Relaxed surfaces of Au4Ge3P5 (P1)

Miller indices refer to the conventional cell with roughly a = 21.9 Å, b = 6.1 Å, c = 6.2 Å, alpha = 90.2°, beta = 121.2°, gamma = 90.0°. A slab's termination, or an adsorbate's site, needn't be the most stable one. Unless it was free, the lattice is the bulk crystal's, which may come from another functional.

A (100) slab with O added as an adsorbate (Au12Ge9OP15), relaxed in RPBE with the first 18 atoms held:
37
Lattice="6.1859 0 0 -0.0291 6.2532 0 0 0 31.5525" pbc="T T F"
P 0.755 2.837 5.769
P 5.302 5.966 5.77
Au 4.622 2.086 6.319
Au 1.439 5.212 6.319
P 2.178 1.376 6.685
P 3.887 4.499 6.683
Ge 2.275 1.612 9.097
Ge 3.785 4.734 9.094
Au 4.652 0.839 9.581
Au 1.411 3.965 9.581
P 0.734 0.014 10.036
P 5.335 3.142 10.035
Ge 0.696 0.317 12.438
Ge 5.348 3.446 12.431
Au 1.534 2.667 12.917
Au 4.482 5.793 12.908
P 3.806 1.847 13.336
P 2.215 4.971 13.354
Ge 3.83 2.149 15.722
Ge 2.301 5.285 15.741
Au 4.672 4.491 16.232
Au 1.471 1.376 16.259
P 5.373 0.545 16.616
P 0.763 3.687 16.731
Ge 5.397 0.899 18.959
P 0.801 4.009 18.951
Au 1.563 0.042 19.418
Au 4.702 3.248 19.466
Ge 2.344 2.41 19.947
Ge 3.865 5.526 20.08
P 2.155 2.69 22.358
P 3.808 5.869 22.414
Au 4.603 1.97 22.738
Au 1.416 5.122 22.737
P 0.737 1.229 23.304
P 5.308 4.321 23.341
O 5.199 4.424 24.84

A (100) slab with O added as an adsorbate (Au12Ge9OP15), relaxed in RPBE with the first 18 atoms held:
37
Lattice="6.1859 0 0 -0.0291 6.2532 0 0 0 31.5525" pbc="T T F"
P 5.358 4.312 5.745
P 0.8 1.199 5.757
Au 4.659 1.95 6.304
Au 1.468 5.071 6.306
P 3.909 5.789 6.611
P 2.21 2.653 6.698
Ge 3.876 5.534 8.977
Ge 2.361 2.408 9.12
Au 1.571 0.031 9.624
Au 4.72 3.236 9.595
Ge 5.434 0.897 10.104
P 0.796 4.015 10.107
P 0.763 3.689 12.332
P 5.382 0.55 12.457
Au 1.473 1.38 12.809
Au 4.677 4.496 12.834
Ge 3.834 2.149 13.32
Ge 2.304 5.29 13.306
P 3.808 1.841 15.709
P 2.213 4.966 15.691
Au 1.528 2.659 16.12
Au 4.486 5.783 16.132
Ge 0.696 0.309 16.623
Ge 5.343 3.438 16.636
P 0.743 0.001 19.01
P 5.333 3.128 19.02
Au 1.418 3.945 19.447
Au 4.651 0.818 19.457
Ge 3.786 4.724 19.945
Ge 2.273 1.593 19.956
P 3.8 4.417 22.331
P 2.147 1.343 22.364
Au 4.585 2.069 22.714
Au 1.411 5.169 22.715
P 0.711 2.814 23.275
P 5.275 5.96 23.294
O 5.145 5.831 24.788

A (100) slab with CH3 added as an adsorbate (Au12CGe9H3P15), relaxed in RPBE with the first 18 atoms held:
40
Lattice="6.1859 0 0 -0.0291 6.2532 0 0 0 31.5525" pbc="T T F"
P 0.755 2.837 5.769
P 5.302 5.966 5.77
Au 4.622 2.086 6.319
Au 1.439 5.212 6.319
P 2.178 1.376 6.685
P 3.887 4.499 6.683
Ge 2.275 1.612 9.097
Ge 3.785 4.734 9.094
Au 4.652 0.839 9.581
Au 1.411 3.965 9.581
P 0.734 0.014 10.036
P 5.335 3.142 10.035
Ge 0.696 0.317 12.438
Ge 5.348 3.446 12.431
Au 1.534 2.667 12.917
Au 4.482 5.793 12.908
P 3.806 1.847 13.336
P 2.215 4.971 13.354
Ge 3.836 2.144 15.724
Ge 2.306 5.283 15.739
Au 4.676 4.488 16.228
Au 1.476 1.372 16.251
P 5.381 0.544 16.598
P 0.767 3.683 16.721
Ge 5.427 0.887 18.949
P 0.799 4 18.948
Au 1.561 0.022 19.418
Au 4.715 3.225 19.464
Ge 2.359 2.384 19.894
Ge 3.858 5.515 19.998
P 2.194 2.681 22.329
P 3.855 5.88 22.369
Au 4.636 1.976 22.731
Au 1.487 5.147 22.743
P 5.341 4.36 23.121
P 0.808 1.263 23.314
C 5.166 4.498 24.976
H 4.139 4.249 25.272
H 5.41 5.516 25.305
H 5.859 3.787 25.444

A (100) slab with CH3 added as an adsorbate (Au12CGe9H3P15), relaxed in RPBE with the first 18 atoms held:
40
Lattice="6.1859 0 0 -0.0291 6.2532 0 0 0 31.5525" pbc="T T F"
P 5.358 4.312 5.745
P 0.8 1.199 5.757
Au 4.659 1.95 6.304
Au 1.468 5.071 6.306
P 3.909 5.789 6.611
P 2.21 2.653 6.698
Ge 3.876 5.534 8.977
Ge 2.361 2.408 9.12
Au 1.571 0.031 9.624
Au 4.72 3.236 9.595
Ge 5.434 0.897 10.104
P 0.796 4.015 10.107
P 0.763 3.689 12.332
P 5.382 0.55 12.457
Au 1.473 1.38 12.809
Au 4.677 4.496 12.834
Ge 3.834 2.149 13.32
Ge 2.304 5.29 13.306
P 3.809 1.848 15.721
P 2.22 4.971 15.7
Au 1.536 2.667 16.141
Au 4.486 5.794 16.152
Ge 0.703 0.315 16.62
Ge 5.348 3.447 16.628
P 0.744 0.011 19.021
P 5.343 3.146 19.027
Au 4.664 0.836 19.465
Au 1.426 3.965 19.468
Ge 2.29 1.616 19.921
Ge 3.801 4.733 19.959
P 2.257 1.3 22.336
P 3.908 4.493 22.378
Au 4.618 2.031 22.74
Au 1.467 5.206 22.726
P 0.767 2.816 23.096
P 5.305 5.919 23.312
C 0.98 2.649 24.945
H 2.012 2.891 25.227
H 0.738 1.628 25.265
H 0.297 3.357 25.433
